Relaxed crystal structures

YSi3O (P-3m1), relaxed in r2SCAN:
{"group": "P-3m1", "cell": {"a": 3.798, "c": 14.726}, "sites": [["Y", "2d", "2/3", "1/3", 0.0965], ["O", "2d", "1/3", "2/3", 0.0592], ["Si", "2c", 0, 0, 0.2519], ["Si", "2d", "2/3", "1/3", 0.3133], ["Si", "2d", "2/3", "1/3", 0.473]]}

YSi8O (R-3m), relaxed in r2SCAN:
{"group": "R-3m", "cell": {"a": 3.824, "c": 91.295}, "sites": [["Y", "6c", 0, 0, 0.3488], ["O", "6c", 0, 0, 0.6762], ["Si", "6c", 0, 0, 0.0405], ["Si", "6c", 0, 0, 0.3836], ["Si", "6c", 0, 0, 0.4094], ["Si", "6c", 0, 0, 0.7514], ["Si", "6c", 0, 0, 0.7772], ["Si", "6c", 0, 0, 0.1192], ["Si", "6c", 0, 0, 0.145], ["Si", "6c", 0, 0, 0.4871]]}

NaYSi2O (R-3m), relaxed in r2SCAN:
{"group": "R-3m", "cell": {"a": 3.788, "c": 50.904}, "sites": [["Y", "6c", 0, 0, 0.6948], ["O", "6c", 0, 0, 0.3507], ["Si", "6c", 0, 0, 0.0728], ["Si", "6c", 0, 0, 0.7576], ["Na", "6c", 0, 0, 0.1322]]}

Y2ThSi12O4 (R-3m), relaxed in r2SCAN:
{"group": "R-3m", "cell": {"a": 3.842, "c": 82.294}, "sites": [["Th", "3a", 0, 0, 0], ["Y", "6c", 0, 0, 0.7041], ["O", "6c", 0, 0, 0.6767], ["O", "6c", 0, 0, 0.0306], ["Si", "6c", 0, 0, 0.3985], ["Si", "6c", 0, 0, 0.7427], ["Si", "6c", 0, 0, 0.7713], ["Si", "6c", 0, 0, 0.1141], ["Si", "6c", 0, 0, 0.1428], ["Si", "6c", 0, 0, 0.4857]]}

YGe2Si6O (R-3m), relaxed in r2SCAN:
{"group": "R-3m", "cell": {"a": 3.855, "c": 91.651}, "sites": [["Y", "6c", 0, 0, 0.3486], ["O", "6c", 0, 0, 0.6761], ["Ge", "6c", 0, 0, 0.0397], ["Ge", "6c", 0, 0, 0.3841], ["Si", "6c", 0, 0, 0.4101], ["Si", "6c", 0, 0, 0.7519], ["Si", "6c", 0, 0, 0.7777], ["Si", "6c", 0, 0, 0.1195], ["Si", "6c", 0, 0, 0.1453], ["Si", "6c", 0, 0, 0.4871]]}

YSnGeSi6O (R-3m), relaxed in r2SCAN:
{"group": "R-3m", "cell": {"a": 3.913, "c": 93.242}, "sites": [["Y", "6c", 0, 0, 0.3482], ["O", "6c", 0, 0, 0.6759], ["Sn", "6c", 0, 0, 0.0407], ["Ge", "6c", 0, 0, 0.3868], ["Si", "6c", 0, 0, 0.4124], ["Si", "6c", 0, 0, 0.7538], ["Si", "6c", 0, 0, 0.7791], ["Si", "6c", 0, 0, 0.1206], ["Si", "6c", 0, 0, 0.1459], ["Si", "6c", 0, 0, 0.4874]]}

Y2ThGe4Si8O4 (R-3m), relaxed in r2SCAN:
{"group": "R-3m", "cell": {"a": 3.874, "c": 82.605}, "sites": [["Th", "3a", 0, 0, 0], ["Y", "6c", 0, 0, 0.7036], ["O", "6c", 0, 0, 0.6765], ["O", "6c", 0, 0, 0.0302], ["Ge", "6c", 0, 0, 0.3973], ["Ge", "6c", 0, 0, 0.7429], ["Si", "6c", 0, 0, 0.7718], ["Si", "6c", 0, 0, 0.1144], ["Si", "6c", 0, 0, 0.143], ["Si", "6c", 0, 0, 0.4857]]}

YGe2Si6O (R-3m), relaxed in r2SCAN:
{"group": "R-3m", "cell": {"a": 3.858, "c": 182.911}, "sites": [["Ge", "6c", 0, 0, 0.3363], ["Y", "6c", 0, 0, 0.6817], ["O", "6c", 0, 0, 0.0179], ["O", "6c", 0, 0, 0.6941], ["Y", "6c", 0, 0, 0.0303], ["Ge", "6c", 0, 0, 0.376], ["Si", "6c", 0, 0, 0.0479], ["Si", "6c", 0, 0, 0.0606], ["Ge", "6c", 0, 0, 0.7318], ["Ge", "6c", 0, 0, 0.7452], ["Si", "6c", 0, 0, 0.4163], ["Si", "6c", 0, 0, 0.4292], ["Si", "6c", 0, 0, 0.1001], ["Si", "6c", 0, 0, 0.113], ["Si", "6c", 0, 0, 0.784], ["Si", "6c", 0, 0, 0.7969], ["Si", "6c", 0, 0, 0.4678], ["Si", "6c", 0, 0, 0.4807], ["Si", "6c", 0, 0, 0.1516], ["Si", "6c", 0, 0, 0.1645]]}
